Relaxed structures: Fm-3m Ag(111) on Pnma ScAlO3(100)

10 cells of Ag(111) on 2 of ScAlO3(100), with [1-21] along [001]; the film is strained by −0.5% and −1.5% in the plane and +0.9% along its normal. The learned potential PET-MAD placed the film on the substrate, for up to three pairs of terminations. DFT then relaxed up to 6 Å on each side of the interface, with the rest of the substrate held and the rest of the film rigid, and the same atoms of each slab alone.

The interface (Ag50Al28O84Sc28), relaxed in r2SCAN+rVV10:
190
Lattice="4.9255 0 0 0 14.3663 0 0 0 43.2" pbc="T T F"
O 3.264 0.16 7.085
O 3.263 3.433 7.085
O 3.264 7.343 7.085
O 3.263 10.616 7.085
O 0.538 1.796 7.617
O 0.538 8.979 7.617
Sc 2.614 5.389 7.685
Sc 2.614 12.572 7.685
Al 4.822 0.117 8.036
Al 4.822 3.475 8.036
O 4.576 5.387 8.009
Al 4.822 7.3 8.036
Al 4.822 10.658 8.036
O 4.576 12.57 8.009
Sc 2.485 1.797 8.087
Sc 2.485 8.98 8.087
O 1.48 4.022 8.921
O 1.48 6.753 8.922
O 1.48 11.205 8.921
O 1.48 13.936 8.922
O 4.004 0.423 9.605
O 4.003 3.168 9.603
O 4.004 7.606 9.605
O 4.003 10.351 9.603
Sc 0.152 5.387 10.172
Sc 0.152 12.57 10.172
O 1.853 1.795 10.27
O 1.853 8.978 10.27
Al 2.45 0.029 10.524
Al 2.449 3.563 10.525
Al 2.45 7.212 10.524
Al 2.449 10.746 10.525
O 3.044 5.386 10.699
O 3.044 12.57 10.699
Sc 4.826 1.796 10.933
Sc 4.826 8.979 10.933
O 0.958 4.037 11.567
O 0.96 6.739 11.568
O 0.958 11.22 11.567
O 0.96 13.922 11.568
O 3.404 0.435 12.133
O 3.404 3.157 12.133
O 3.404 7.618 12.133
O 3.404 10.34 12.133
Sc 2.359 5.387 12.786
Sc 2.359 12.57 12.786
O 0.585 1.796 12.926
O 0.585 8.979 12.926
Al 0 0 13.151
Al 0 3.592 13.151
Al 0 7.183 13.151
Al 0 10.775 13.151
O 4.34 5.387 13.376
O 4.34 12.57 13.376
Sc 2.567 1.796 13.516
Sc 2.567 8.979 13.516
O 1.522 4.026 14.169
O 1.522 6.749 14.169
O 1.522 11.209 14.169
O 1.522 13.932 14.169
O 3.984 0.435 14.745
O 3.984 3.157 14.745
O 3.984 7.618 14.745
O 3.984 10.34 14.745
Sc 0.104 5.387 15.398
Sc 0.104 12.57 15.398
O 1.878 1.796 15.538
O 1.878 8.979 15.538
Al 2.463 0 15.763
Al 2.463 3.592 15.763
Al 2.463 7.183 15.763
Al 2.463 10.775 15.763
O 3.048 5.387 15.988
O 3.048 12.57 15.988
Sc 4.822 1.796 16.128
Sc 4.822 8.979 16.128
O 0.941 4.026 16.781
O 0.941 6.749 16.781
O 0.941 11.209 16.781
O 0.941 13.932 16.781
O 3.404 0.435 17.357
O 3.404 3.157 17.357
O 3.404 7.618 17.357
O 3.404 10.34 17.357
Sc 2.359 5.387 18.009
Sc 2.359 12.57 18.009
O 0.585 1.796 18.15
O 0.585 8.979 18.15
Al 0 0 18.375
Al 0 3.592 18.375
Al 0 7.183 18.375
Al 0 10.775 18.375
O 4.34 5.387 18.599
O 4.34 12.57 18.599
Sc 2.567 1.796 18.739
Sc 2.567 8.979 18.739
O 1.522 4.026 19.392
O 1.522 6.749 19.392
O 1.522 11.209 19.392
O 1.522 13.932 19.392
O 3.972 0.442 19.967
O 3.973 3.15 19.969
O 3.973 7.624 19.971
O 3.973 10.332 19.969
Sc 0.099 5.387 20.594
Sc 0.098 12.569 20.589
O 1.879 1.795 20.798
O 1.88 8.978 20.799
Al 2.47 3.607 21.004
Al 2.47 7.167 21.005
Al 2.469 10.788 21.002
Al 2.469 14.351 21.001
O 3.066 12.569 21.247
O 3.066 5.387 21.25
Sc 4.798 1.796 21.363
Sc 4.799 8.976 21.366
O 0.92 4.019 21.936
O 0.919 6.755 21.936
O 0.914 11.203 21.932
O 0.915 13.935 21.931
O 3.421 0.433 22.622
O 3.422 3.156 22.628
O 3.422 7.616 22.632
O 3.422 10.338 22.626
Sc 2.407 12.571 23.343
O 0.426 1.794 23.446
Sc 2.417 5.383 23.359
O 0.431 8.976 23.45
Al 0.073 3.686 23.508
Al 0.074 7.083 23.511
Al 0.064 10.872 23.504
Al 0.062 14.268 23.501
O 4.353 5.383 23.889
O 4.34 12.571 23.909
Sc 2.377 1.792 23.95
Sc 2.38 8.978 23.953
O 1.614 11.008 24.43
O 1.613 14.136 24.427
O 1.616 3.812 24.462
O 1.616 6.946 24.465
Ag 3.815 1.213 26.636
Ag 3.807 9.715 26.641
Ag 1.334 2.616 26.747
Ag 3.792 4.025 26.693
Ag 1.32 5.476 26.654
Ag 3.785 6.922 26.689
Ag 1.373 11.183 26.711
Ag 3.856 12.647 26.685
Ag 1.377 14.113 26.712
Ag 1.324 8.325 26.769
Ag 4.596 5.466 29.012
Ag 4.602 11.211 29.02
Ag 2.137 12.648 29.027
Ag 4.602 14.087 29.023
Ag 2.137 1.156 29.057
Ag 4.597 2.595 29.07
Ag 2.128 4.053 29.057
Ag 2.128 6.88 29.065
Ag 4.594 8.337 29.079
Ag 2.137 9.78 29.066
Ag 0.464 1.156 31.415
Ag 2.927 2.592 31.415
Ag 0.464 4.029 31.415
Ag 2.927 5.466 31.415
Ag 0.464 6.902 31.415
Ag 2.927 8.339 31.415
Ag 0.464 9.776 31.415
Ag 2.927 11.212 31.415
Ag 0.464 12.649 31.415
Ag 2.927 14.086 31.415
Ag 3.743 1.152 33.784
Ag 1.28 2.589 33.784
Ag 3.743 4.025 33.784
Ag 1.28 5.462 33.784
Ag 3.743 6.899 33.784
Ag 1.28 8.335 33.784
Ag 3.743 9.772 33.784
Ag 1.28 11.208 33.784
Ag 3.743 12.645 33.784
Ag 1.28 14.082 33.784
Ag 2.099 1.155 36.165
Ag 4.561 2.591 36.165
Ag 2.099 4.028 36.165
Ag 4.561 5.465 36.165
Ag 2.099 6.901 36.165
Ag 4.561 8.338 36.165
Ag 2.099 9.775 36.165
Ag 4.561 11.211 36.165
Ag 2.099 12.648 36.165
Ag 4.561 14.084 36.165

The strained slab of Fm-3m Ag(111) alone (Ag50), relaxed in r2SCAN+rVV10:
50
Lattice="4.9255 0 0 0 14.3663 0 0 0 23.04" pbc="T T F"
Ag 3.769 1.137 6.799
Ag 1.307 2.574 6.801
Ag 3.77 4.011 6.798
Ag 1.307 5.448 6.799
Ag 3.769 6.884 6.8
Ag 1.306 8.32 6.799
Ag 3.768 9.757 6.799
Ag 1.306 11.194 6.799
Ag 3.769 12.63 6.799
Ag 1.306 14.067 6.799
Ag 2.105 1.136 9.161
Ag 4.567 2.573 9.161
Ag 2.106 4.01 9.161
Ag 4.569 5.446 9.161
Ag 2.107 6.883 9.161
Ag 4.57 8.32 9.161
Ag 2.107 9.756 9.161
Ag 4.569 11.193 9.161
Ag 2.106 12.629 9.161
Ag 4.569 14.066 9.161
Ag 0.446 1.135 11.522
Ag 2.909 2.572 11.522
Ag 0.446 4.009 11.522
Ag 2.909 5.445 11.522
Ag 0.446 6.882 11.522
Ag 2.909 8.319 11.522
Ag 0.446 9.755 11.522
Ag 2.909 11.192 11.522
Ag 0.446 12.628 11.522
Ag 2.909 14.065 11.522
Ag 3.725 1.132 13.891
Ag 1.262 2.568 13.891
Ag 3.725 4.005 13.891
Ag 1.262 5.441 13.891
Ag 3.725 6.878 13.891
Ag 1.262 8.315 13.891
Ag 3.725 9.751 13.891
Ag 1.262 11.188 13.891
Ag 3.725 12.625 13.891
Ag 1.262 14.061 13.891
Ag 2.081 1.134 16.272
Ag 4.543 2.571 16.272
Ag 2.081 4.008 16.272
Ag 4.543 5.444 16.272
Ag 2.081 6.881 16.272
Ag 4.543 8.318 16.272
Ag 2.081 9.754 16.272
Ag 4.543 11.191 16.272
Ag 2.081 12.627 16.272
Ag 4.543 14.064 16.272
